Relaxed structures: F-43m SiGe(110) on Pa-3 FeS2(100)

4 cells of SiGe(110) on 3 of FeS2(100), with [1-10] along [011]; the film is strained by +3.4% and −2.5% in the plane and −0.7% along its normal. The learned potential PET-MAD placed the film on the substrate, for up to three pairs of terminations. DFT then relaxed up to 6 Å on each side of the interface, with the rest of the substrate held and the rest of the film rigid, and the same atoms of each slab alone.

The interface (Fe54Ge48H8S108Si48), relaxed in r2SCAN+rVV10:
266
Lattice="5.3892 5.3892 0 -10.7784 5.3892 0 0 0 60.48" pbc="T T F"
S -0.646 2.061 6.69
S -7.442 4.755 6.693
S -2.053 4.755 6.693
S 3.337 4.755 6.693
S -6.035 7.45 6.69
S -0.646 7.45 6.69
Fe -0.049 0.066 7.41
Fe -2.644 2.758 7.411
Fe 2.745 2.758 7.411
Fe -5.438 5.455 7.41
Fe -0.049 5.455 7.41
Fe -2.644 8.147 7.411
S -4.759 3.357 7.827
S 0.63 3.357 7.827
S -8.715 6.05 7.83
S -3.325 6.05 7.83
S 2.064 6.05 7.83
S -4.759 8.746 7.827
S -0.619 0.629 9.362
S -2.073 3.322 9.362
S 3.316 3.322 9.362
S -6.009 6.018 9.362
S -0.619 6.018 9.362
S -2.073 8.711 9.362
Fe -0.005 2.689 9.973
Fe -8.074 5.382 9.974
Fe -2.685 5.382 9.974
Fe 2.704 5.382 9.974
Fe -5.394 8.078 9.973
Fe -0.005 8.078 9.973
S -3.321 2.064 10.589
S -4.76 4.759 10.589
S 0.629 4.759 10.589
S -8.711 7.453 10.589
S -3.321 7.453 10.589
S -4.76 10.148 10.589
S -0.619 2.075 12.033
S -7.465 4.77 12.033
S -2.076 4.77 12.033
S 3.314 4.77 12.033
S -6.008 7.465 12.033
S -0.619 7.465 12.033
Fe 0 0 12.652
Fe -2.695 2.695 12.652
Fe 2.695 2.695 12.652
Fe -5.389 5.389 12.652
Fe 0 5.389 12.652
Fe -2.695 8.084 12.652
S -4.77 3.314 13.272
S 0.619 3.314 13.272
S -8.703 6.008 13.272
S -3.314 6.008 13.272
S 2.075 6.008 13.272
S -4.77 8.703 13.272
S -0.619 0.619 14.728
S -2.075 3.314 14.728
S 3.314 3.314 14.728
S -6.008 6.008 14.728
S -0.619 6.008 14.728
S -2.075 8.703 14.728
Fe -5.389 2.695 15.347
Fe 0 2.695 15.347
Fe -8.084 5.389 15.347
Fe -2.695 5.389 15.347
Fe 2.695 5.389 15.347
Fe -5.389 8.084 15.347
S -3.314 2.075 15.966
S 2.075 2.075 15.966
S -4.77 4.77 15.966
S 0.619 4.77 15.966
S -3.314 7.465 15.966
S -4.77 10.159 15.966
S -0.619 2.075 17.423
S -7.465 4.77 17.423
S -2.076 4.77 17.423
S 3.314 4.77 17.423
S -6.008 7.465 17.423
S -0.619 7.465 17.423
Fe 0 0 18.042
Fe -2.695 2.695 18.042
Fe 2.695 2.695 18.042
Fe -5.389 5.389 18.042
Fe 0 5.389 18.042
Fe -2.695 8.084 18.042
S -4.77 3.314 18.661
S 0.619 3.314 18.661
S -8.703 6.008 18.661
S -3.314 6.008 18.661
S 2.075 6.008 18.661
S -4.77 8.703 18.661
S -0.619 0.619 20.117
S -2.075 3.314 20.117
S 3.314 3.314 20.117
S -6.008 6.008 20.117
S -0.619 6.008 20.117
S -2.075 8.703 20.117
Fe -5.389 2.695 20.736
Fe 0 2.695 20.736
Fe -8.084 5.389 20.736
Fe -2.695 5.389 20.736
Fe 2.695 5.389 20.736
Fe -5.389 8.084 20.736
S -3.314 2.075 21.355
S 2.075 2.075 21.355
S -4.77 4.77 21.355
S 0.619 4.77 21.355
S -3.314 7.465 21.355
S -4.77 10.159 21.355
S -0.619 2.075 22.812
S -7.465 4.77 22.812
S -2.076 4.77 22.812
S 3.314 4.77 22.812
S -6.008 7.465 22.812
S -0.619 7.465 22.812
Fe 0 0 23.431
Fe -2.695 2.695 23.431
Fe 2.695 2.695 23.431
Fe -5.389 5.389 23.431
Fe 0 5.389 23.431
Fe -2.695 8.084 23.431
S -4.77 3.314 24.05
S 0.619 3.314 24.05
S -8.703 6.008 24.05
S -3.314 6.008 24.05
S 2.075 6.008 24.05
S -4.77 8.703 24.05
S -0.632 0.634 25.468
S -2.082 3.32 25.508
S -6 5.995 25.521
S -0.621 6.015 25.514
S -7.452 8.707 25.46
S -2.068 8.701 25.543
Fe -0.001 2.694 26.1
Fe -8.086 5.386 26.146
Fe 2.7 5.381 26.074
Fe -5.388 8.068 26.113
Fe -5.393 2.699 26.161
Fe -2.689 5.388 26.176
S -3.314 2.066 26.744
S 2.055 2.077 26.677
S 0.626 4.773 26.721
S -4.761 10.155 26.685
S -4.756 4.757 26.797
S -3.309 7.451 26.796
S 3.328 4.748 28.107
S -0.627 2.079 28.214
S -6.071 7.405 28.166
S -7.439 4.739 28.325
S -1.99 4.727 28.274
S -0.642 7.415 28.35
Fe 2.653 2.669 28.631
Fe -5.399 10.762 28.638
Fe -2.668 2.628 28.8
Fe 0.103 5.322 28.792
Fe -5.38 5.391 28.927
Fe -2.785 8.1 28.945
S -8.861 6.156 29.275
S -4.865 8.818 29.277
S 0.702 3.333 29.395
S 2.177 5.942 29.412
S -4.71 3.332 29.467
S -3.297 6.045 29.573
Ge -2.245 2.85 31.17
Ge 0.069 5.643 31.181
Ge -6.027 6.298 31.152
Ge -3.006 8.949 31.327
Si -8.369 5.959 31.433
Si -2.221 5.207 31.463
Si -5.431 8.631 31.453
Si -4.563 2.47 31.558
Si 1.398 4.361 32.878
Ge 3.834 4.641 32.9
Si -1.193 1.639 32.983
Ge 1.168 1.949 33.026
Si -5.332 5.68 33.351
Ge -5.567 3.355 33.47
Ge -3.019 6.032 33.476
Si -2.467 8.305 33.493
Ge 0.543 5.247 35.032
Si -6.016 9.107 35.035
Ge -2.131 2.545 35.063
Si -8.684 6.407 35.091
Si -1.83 4.909 35.177
Ge -6.343 6.75 35.183
Si 0.908 7.606 35.208
Ge -3.647 9.442 35.179
Si -1.218 1.625 37.065
Ge 1.147 1.953 37.065
Ge -5.589 3.3 37.065
Si 1.476 4.32 37.065
Ge 3.842 4.648 37.065
Si -5.26 5.667 37.065
Ge -2.895 5.995 37.065
Si -2.566 8.362 37.065
Si -4.587 2.299 39.008
Ge -2.221 2.627 39.007
Si -1.892 4.994 39.008
Ge 0.474 5.321 39.007
Si -8.628 6.341 39.008
Ge -6.263 6.668 39.007
Si -5.934 9.036 39.008
Ge -3.568 9.363 39.007
Si -1.218 1.625 40.95
Ge 1.147 1.953 40.95
Ge -5.589 3.3 40.95
Si 1.476 4.32 40.95
Ge 3.842 4.648 40.95
Si -5.26 5.667 40.95
Ge -2.895 5.995 40.95
Si -2.566 8.362 40.95
Si -4.587 2.299 42.893
Ge -2.221 2.627 42.892
Si -1.892 4.994 42.893
Ge 0.474 5.321 42.892
Si -8.628 6.341 42.893
Ge -6.263 6.668 42.892
Si -5.934 9.036 42.893
Ge -3.568 9.363 42.892
Si -1.218 1.625 44.835
Ge 1.147 1.953 44.835
Ge -5.589 3.3 44.835
Si 1.476 4.32 44.835
Ge 3.842 4.648 44.835
Si -5.26 5.667 44.835
Ge -2.895 5.995 44.835
Si -2.566 8.362 44.835
Si -4.587 2.299 46.778
Ge -2.221 2.627 46.778
Si -1.892 4.994 46.778
Ge 0.474 5.321 46.778
Si -8.628 6.341 46.778
Ge -6.263 6.668 46.778
Si -5.934 9.036 46.778
Ge -3.568 9.363 46.778
Si -1.219 1.628 48.719
Ge 1.148 1.954 48.717
Ge -5.588 3.301 48.717
Si 1.476 4.322 48.719
Ge 3.843 4.648 48.717
Si -5.261 5.67 48.719
Ge -2.894 5.996 48.717
Si -2.566 8.364 48.719
Si -4.583 2.298 50.658
Ge -2.223 2.631 50.656
Si -1.889 4.993 50.658
Ge 0.472 5.326 50.656
Si -8.625 6.34 50.658
Ge -6.264 6.673 50.656
Si -5.931 9.035 50.658
Ge -3.57 9.368 50.656
Ge 1.126 1.976 52.546
Ge -5.611 3.324 52.546
Ge 3.82 4.671 52.546
Ge -2.916 6.018 52.546
Si -1.207 1.616 52.563
Si 1.487 4.311 52.563
Si -5.249 5.658 52.563
Si -2.554 8.353 52.563
H -1.795 2.207 53.802
H -5.01 2.719 53.826
H 0.9 4.902 53.802
H -2.316 5.413 53.826
H -5.837 6.249 53.802
H -9.052 6.76 53.826
H -3.142 8.944 53.802
H -6.358 9.455 53.826

The strained slab of F-43m SiGe(110) alone (Ge48H8Si48), relaxed in r2SCAN+rVV10:
104
Lattice="5.3892 5.3892 0 -10.7784 5.3892 0 0 0 36" pbc="T T F"
Ge -2.037 2.451 6.6
Ge 0.657 5.146 6.599
Ge -6.078 6.493 6.599
Ge -3.384 9.188 6.6
Si -1.542 4.651 7.352
Si -8.278 5.998 7.353
Si 1.152 7.345 7.353
Si -5.584 8.693 7.353
Si -1.182 1.599 8.733
Si 1.512 4.294 8.733
Si -5.225 5.641 8.733
Si -2.53 8.335 8.734
Ge 1.175 1.937 8.778
Ge -5.562 3.284 8.778
Ge 3.869 4.631 8.778
Ge -2.867 5.978 8.778
Ge -2.149 2.565 10.716
Si -1.826 4.937 10.728
Ge 0.546 5.259 10.716
Si -8.563 6.284 10.728
Ge -6.191 6.607 10.716
Si 0.868 7.631 10.728
Si -5.868 8.979 10.728
Ge -3.497 9.302 10.716
Si -1.157 1.574 12.676
Ge 1.208 1.902 12.675
Ge -5.528 3.249 12.675
Si 1.538 4.269 12.676
Ge 3.903 4.596 12.675
Si -5.199 5.616 12.676
Ge -2.834 5.944 12.675
Si -2.504 8.311 12.676
Ge -2.16 2.575 14.618
Si -1.831 4.943 14.618
Ge 0.535 5.27 14.618
Si -8.567 6.29 14.618
Ge -6.202 6.617 14.618
Si 0.864 7.637 14.618
Si -5.873 8.985 14.618
Ge -3.507 9.312 14.618
Si -1.157 1.574 16.561
Ge 1.208 1.902 16.561
Ge -5.528 3.249 16.561
Si 1.538 4.269 16.561
Ge 3.903 4.596 16.561
Si -5.199 5.616 16.561
Ge -2.834 5.944 16.561
Si -2.504 8.311 16.561
Ge -2.16 2.575 18.503
Si -1.831 4.943 18.503
Ge 0.535 5.27 18.503
Si -8.567 6.29 18.503
Ge -6.202 6.617 18.503
Si 0.864 7.637 18.503
Si -5.873 8.985 18.503
Ge -3.507 9.312 18.503
Si -1.157 1.574 20.446
Ge 1.208 1.902 20.446
Ge -5.528 3.249 20.446
Si 1.538 4.269 20.446
Ge 3.903 4.596 20.446
Si -5.199 5.616 20.446
Ge -2.834 5.944 20.446
Si -2.504 8.311 20.446
Ge -2.16 2.575 22.388
Si -1.831 4.943 22.389
Ge 0.535 5.27 22.388
Si -8.567 6.29 22.389
Ge -6.202 6.617 22.388
Si 0.864 7.637 22.389
Si -5.873 8.985 22.389
Ge -3.507 9.312 22.388
Si -1.158 1.577 24.33
Ge 1.209 1.903 24.328
Ge -5.527 3.25 24.328
Si 1.537 4.271 24.33
Ge 3.904 4.597 24.328
Si -5.2 5.618 24.33
Ge -2.833 5.945 24.328
Si -2.505 8.313 24.33
Ge -2.161 2.58 26.267
Si -1.828 4.942 26.269
Ge 0.533 5.275 26.267
Si -8.564 6.289 26.269
Ge -6.203 6.622 26.267
Si 0.867 7.636 26.269
Si -5.869 8.984 26.269
Ge -3.509 9.317 26.267
Si -1.146 1.565 28.174
Ge 1.187 1.925 28.156
Ge -5.55 3.272 28.156
Si 1.549 4.26 28.174
Ge 3.881 4.62 28.156
Si -5.188 5.607 28.174
Ge -2.855 5.967 28.156
Si -2.493 8.302 28.174
H -1.734 2.156 29.413
H -4.949 2.667 29.436
H 0.961 4.851 29.413
H -2.255 5.362 29.436
H -5.776 6.198 29.413
H -8.991 6.709 29.436
H -3.081 8.892 29.413
H -6.296 9.404 29.436
